Relaxed structures: P4/mbm Hf3Si2(110) on Fm-3m ZrO2(110)

1 cell of Hf3Si2(110) on 2 of ZrO2(110), with [001] along [1-10]; the film is strained by +2.8% and −1.4% in the plane and −0.2% along its normal. The learned potential PET-MAD placed the film on the substrate, for up to three pairs of terminations. DFT then relaxed up to 6 Å on each side of the interface, with the rest of the substrate held and the rest of the film rigid, and the same atoms of each slab alone.

The interface (18 Hf, 44 O, 12 Si and 22 Zr atoms), relaxed in r2SCAN+rVV10:
96
Lattice="3.5926 0 0 0 10.1614 0 0 0 46.08" pbc="T T F"
O 1.797 1.227 6.542
O 1.796 3.863 6.542
O 1.797 6.308 6.542
O 1.796 8.944 6.542
Zr 0.001 5.079 6.806
Zr 0.001 10.16 6.806
Zr 1.798 2.539 8.196
Zr 1.798 7.62 8.196
O 0.001 1.272 8.379
O 0.002 3.796 8.378
O 0.001 6.353 8.379
O 0.002 8.877 8.378
Zr 0 0 10.246
O 1.797 1.271 10.172
O 1.797 3.819 10.172
Zr 0 5.081 10.246
O 1.797 6.352 10.172
O 1.797 8.9 10.172
O 0 1.27 11.961
Zr 1.796 2.54 11.961
O 0 3.811 11.961
O 0 6.351 11.961
Zr 1.796 7.621 11.961
O 0 8.891 11.961
Zr 0 0 13.757
O 1.796 1.27 13.757
O 1.796 3.811 13.757
Zr 0 5.081 13.757
O 1.796 6.351 13.757
O 1.796 8.891 13.757
O 0 1.27 15.553
Zr 1.796 2.54 15.553
O 0 3.811 15.553
O 0 6.351 15.553
Zr 1.796 7.621 15.553
O 0 8.891 15.553
Zr 0 0 17.35
O 1.796 1.27 17.35
O 1.796 3.811 17.35
Zr 0 5.081 17.35
O 1.796 6.351 17.35
O 1.796 8.891 17.35
O 0 1.27 19.146
Zr 1.796 2.54 19.146
O 0 3.811 19.146
O 0 6.351 19.146
Zr 1.796 7.621 19.146
O 0 8.891 19.146
O 1.75 1.38 20.907
Zr 0.001 5.16 20.933
O 1.782 3.953 20.96
O 1.888 6.531 20.975
O 1.763 9.031 20.997
Zr 3.563 10.146 20.962
Zr 1.709 2.484 22.609
O 3.506 1.13 22.706
O 3.499 3.632 22.789
O 0.26 6.159 22.767
O 3.554 8.765 22.814
Zr 1.747 7.734 22.896
Zr 3.394 4.998 24.427
O 1.68 1.685 24.507
Zr 3.39 0.132 24.719
O 2.409 6.816 24.699
O 1.62 9.214 24.735
O 1.615 4.224 24.925
Si 1.525 1.861 26.19
Hf 3.113 7.103 26.605
Hf 1.454 4.485 27.148
Hf 1.485 9.508 27.232
Hf 3.284 1.875 28.043
Si 1.395 6.974 28.525
Si 1.459 0.628 29.717
Si 1.456 3.177 29.7
Hf 3.229 5.224 29.722
Hf 3.231 8.745 29.737
Si 1.441 6.983 30.959
Hf 3.249 1.905 31.418
Hf 1.443 4.44 32.19
Hf 1.446 9.525 32.189
Hf 3.241 6.983 32.951
Si 1.445 1.902 33.438
Hf 3.242 0.136 34.655
Hf 3.24 3.668 34.656
Si 1.444 5.733 34.654
Si 1.446 8.232 34.656
Si 1.446 1.902 35.876
Hf 3.241 6.984 36.374
Hf 1.442 4.452 37.096
Hf 1.442 9.512 37.097
Hf 3.24 1.9 37.922
Si 1.443 6.983 38.468
Hf 3.237 5.14 39.425
Hf 3.24 8.826 39.429
Si 1.442 0.64 39.564
Si 1.444 3.164 39.565

The strained slab of P4/mbm Hf3Si2(110) alone (18 Hf and 12 Si atoms), relaxed in r2SCAN+rVV10:
30
Lattice="3.5926 0 0 0 10.1614 0 0 0 26.88" pbc="T T F"
Si 1.422 1.919 6.672
Hf 3.218 7.001 7.141
Hf 1.422 4.451 7.83
Hf 1.422 9.548 7.83
Hf 3.218 1.92 8.664
Si 1.422 7 9.079
Si 1.422 0.641 10.319
Si 1.422 3.198 10.319
Hf 3.218 5.242 10.301
Hf 3.219 8.757 10.301
Si 1.422 7 11.538
Hf 3.218 1.919 12.028
Hf 1.421 4.457 12.787
Hf 1.423 9.542 12.786
Hf 3.219 7 13.548
Si 1.422 1.919 14.035
Hf 3.219 0.153 15.253
Hf 3.217 3.685 15.253
Si 1.421 5.75 15.251
Si 1.424 8.249 15.253
Si 1.423 1.919 16.474
Hf 3.218 7.001 16.972
Hf 1.419 4.47 17.694
Hf 1.419 9.53 17.695
Hf 3.218 1.917 18.519
Si 1.42 7 19.065
Hf 3.215 5.158 20.023
Hf 3.217 8.844 20.026
Si 1.419 0.657 20.161
Si 1.421 3.181 20.162

The interface (18 Hf, 44 O, 12 Si and 22 Zr atoms), relaxed in r2SCAN+rVV10:
96
Lattice="3.5926 0 0 0 10.1614 0 0 0 48" pbc="T T F"
O 1.797 1.227 6.935
O 1.796 3.863 6.934
O 1.797 6.308 6.935
O 1.796 8.944 6.934
Zr 0.001 5.079 7.198
Zr 0.001 10.16 7.198
Zr 1.798 2.539 8.588
Zr 1.798 7.62 8.588
O 0.001 1.272 8.771
O 0.002 3.796 8.77
O 0.001 6.353 8.771
O 0.002 8.877 8.77
Zr 0 0 10.638
O 1.797 1.271 10.565
O 1.797 3.819 10.565
Zr 0 5.081 10.638
O 1.797 6.352 10.565
O 1.797 8.9 10.565
O 0 1.27 12.353
Zr 1.796 2.54 12.353
O 0 3.811 12.353
O 0 6.351 12.353
Zr 1.796 7.621 12.353
O 0 8.891 12.353
Zr 0 0 14.15
O 1.796 1.27 14.15
O 1.796 3.811 14.15
Zr 0 5.081 14.15
O 1.796 6.351 14.15
O 1.796 8.891 14.15
O 0 1.27 15.946
Zr 1.796 2.54 15.946
O 0 3.811 15.946
O 0 6.351 15.946
Zr 1.796 7.621 15.946
O 0 8.891 15.946
Zr 0 0 17.742
O 1.796 1.27 17.742
O 1.796 3.811 17.742
Zr 0 5.081 17.742
O 1.796 6.351 17.742
O 1.796 8.891 17.742
O 0 1.27 19.539
Zr 1.796 2.54 19.539
O 0 3.811 19.539
O 0 6.351 19.539
Zr 1.796 7.621 19.539
O 0 8.891 19.539
O 1.838 3.662 21.348
Zr 3.582 5.064 21.334
O 1.774 6.212 21.343
O 1.777 8.774 21.308
Zr 0.013 10.125 21.322
O 1.812 1.14 21.43
O 0.107 3.953 23.115
Zr 1.706 7.698 23.115
O 3.547 9.007 23.05
Zr 1.809 2.552 23.158
O 3.502 6.512 23.218
O 0.053 1.378 23.441
O 1.758 8.72 24.844
Zr 3.262 5.115 24.88
O 2.155 3.345 25.012
Zr 3.435 9.941 25.005
O 1.508 5.934 25.388
O 1.887 0.916 25.774
Hf 2.859 2.764 26.914
Hf 1.295 5.406 27.528
Hf 1.342 0.275 27.709
Hf 3.097 7.964 28.43
Si 1.184 2.854 28.875
Hf 3.038 1.09 30.119
Hf 3.039 4.594 30.108
Si 1.264 6.646 30.064
Si 1.267 9.164 30.117
Si 1.252 2.844 31.334
Hf 3.058 7.896 31.799
Hf 1.254 0.293 32.572
Hf 1.256 5.378 32.571
Hf 3.052 2.836 33.333
Si 1.256 7.917 33.82
Si 1.254 1.586 35.036
Si 1.257 4.085 35.038
Hf 3.053 6.151 35.038
Hf 3.051 9.682 35.038
Si 1.257 7.917 36.244
Hf 3.051 2.838 36.735
Hf 1.253 0.299 37.484
Hf 1.252 5.371 37.485
Hf 3.052 7.918 38.269
Si 1.254 2.837 38.716
Si 1.254 6.678 39.918
Si 1.256 9.156 39.921
Hf 3.05 1.076 39.959
Hf 3.05 4.598 39.962
Si 1.256 2.835 41.064

The strained slab of P4/mbm Hf3Si2(110) alone (18 Hf and 12 Si atoms), relaxed in r2SCAN+rVV10:
30
Lattice="3.5926 0 0 0 10.1614 0 0 0 28" pbc="T T F"
Hf 3.159 2.92 6.949
Hf 1.363 0.427 7.617
Hf 1.363 5.41 7.617
Hf 3.159 8 8.374
Si 1.363 2.918 8.87
Si 1.363 6.73 10.025
Si 1.363 9.268 10.026
Hf 3.159 1.16 10.056
Hf 3.159 4.677 10.055
Si 1.363 2.918 11.291
Hf 3.159 7.999 11.744
Hf 1.361 0.376 12.525
Hf 1.364 5.461 12.524
Hf 3.159 2.918 13.286
Si 1.363 7.999 13.773
Si 1.362 1.669 14.989
Si 1.365 4.168 14.991
Hf 3.16 6.233 14.991
Hf 3.158 9.764 14.991
Si 1.364 7.999 16.197
Hf 3.158 2.921 16.688
Hf 1.36 0.382 17.437
Hf 1.36 5.453 17.438
Hf 3.16 8.001 18.222
Si 1.361 2.919 18.669
Hf 3.158 1.158 19.913
Hf 3.157 4.681 19.916
Si 1.361 6.761 19.872
Si 1.364 9.239 19.874
Si 1.364 2.918 21.017

The interface (18 Hf, 44 O, 12 Si and 22 Zr atoms), relaxed in r2SCAN+rVV10:
96
Lattice="3.5926 0 0 0 10.1614 0 0 0 48" pbc="T T F"
O 1.797 1.227 7.099
O 1.796 3.863 7.099
O 1.797 6.308 7.099
O 1.796 8.944 7.099
Zr 0.001 5.079 7.363
Zr 0.001 10.16 7.363
Zr 1.798 2.539 8.753
Zr 1.798 7.62 8.753
O 0.001 1.272 8.936
O 0.002 3.796 8.935
O 0.001 6.353 8.936
O 0.002 8.877 8.935
O 1.797 1.271 10.729
O 1.797 3.819 10.73
O 1.797 6.352 10.729
O 1.797 8.9 10.73
Zr 0 0 10.803
Zr 0 5.081 10.803
O 0 1.27 12.518
Zr 1.796 2.54 12.518
O 0 3.811 12.518
O 0 6.351 12.518
Zr 1.796 7.621 12.518
O 0 8.891 12.518
Zr 0 0 14.314
O 1.796 1.27 14.314
O 1.796 3.811 14.314
Zr 0 5.081 14.314
O 1.796 6.351 14.314
O 1.796 8.891 14.314
O 0 1.27 16.111
Zr 1.796 2.54 16.111
O 0 3.811 16.111
O 0 6.351 16.111
Zr 1.796 7.621 16.111
O 0 8.891 16.111
Zr 0 0 17.907
O 1.796 1.27 17.907
O 1.796 3.811 17.907
Zr 0 5.081 17.907
O 1.796 6.351 17.907
O 1.796 8.891 17.907
O 0 1.27 19.703
Zr 1.796 2.54 19.703
O 0 3.811 19.703
O 0 6.351 19.703
Zr 1.796 7.621 19.703
O 0 8.891 19.703
O 1.781 9.13 21.438
Zr 3.562 0.01 21.472
Zr 3.562 5.148 21.469
O 1.749 6.546 21.493
O 1.939 1.549 21.552
O 1.755 4.022 21.613
O 3.506 8.644 23.235
O 0.3 0.996 23.315
O 3.505 6.145 23.283
Zr 1.737 2.576 23.385
Zr 1.707 7.527 23.404
O 3.545 3.627 23.489
Zr 3.469 9.963 24.939
O 1.705 9.081 25.045
Zr 3.422 5.13 25.115
O 1.682 6.447 25.062
O 2.421 1.601 25.183
O 1.598 4.018 25.489
Si 3.108 1.886 26.779
Hf 1.373 3.682 27.728
Si 3.214 5.766 27.949
Hf 1.326 0.142 27.982
Si 3.193 8.236 27.952
Si 3.166 1.921 29.188
Hf 1.407 6.994 29.606
Hf 3.171 4.449 30.392
Hf 3.156 9.538 30.422
Hf 1.382 1.923 31.154
Si 3.185 6.992 31.63
Si 3.176 0.668 32.855
Si 3.179 3.167 32.857
Hf 1.382 5.233 32.856
Hf 1.38 8.764 32.857
Si 3.178 6.998 34.075
Hf 1.381 1.918 34.56
Hf 3.176 4.456 35.323
Hf 3.178 9.541 35.322
Hf 1.382 7 36.094
Si 3.179 1.918 36.546
Hf 1.382 0.163 37.773
Hf 1.382 3.676 37.772
Si 3.178 5.729 37.79
Si 3.179 8.27 37.792
Si 3.177 1.919 38.954
Hf 1.381 7 39.428
Hf 3.177 4.418 40.23
Hf 3.178 9.584 40.231
Hf 1.38 1.923 40.864

The strained slab of P4/mbm Hf3Si2(110) alone (18 Hf and 12 Si atoms), relaxed in r2SCAN+rVV10:
30
Lattice="3.5926 0 0 0 10.1614 0 0 0 28" pbc="T T F"
Si 3.164 1.946 6.974
Hf 1.368 0.158 8.06
Hf 1.368 3.734 8.06
Si 3.164 5.789 8.071
Si 3.164 8.264 8.071
Si 3.164 1.946 9.318
Hf 1.368 7.026 9.744
Hf 3.164 4.488 10.565
Hf 3.164 9.565 10.565
Hf 1.368 1.946 11.303
Si 3.164 7.026 11.784
Si 3.163 0.696 13.009
Si 3.166 3.195 13.011
Hf 1.369 5.261 13.01
Hf 1.367 8.792 13.01
Si 3.164 7.026 14.228
Hf 1.368 1.946 14.714
Hf 3.163 4.484 15.477
Hf 3.165 9.569 15.476
Hf 1.369 7.028 16.247
Si 3.165 1.946 16.7
Hf 1.369 0.191 17.927
Hf 1.368 3.704 17.926
Si 3.165 5.757 17.944
Si 3.165 8.298 17.945
Si 3.164 1.947 19.108
Hf 1.368 7.028 19.582
Hf 3.163 4.446 20.384
Hf 3.164 9.611 20.385
Hf 1.367 1.951 21.018
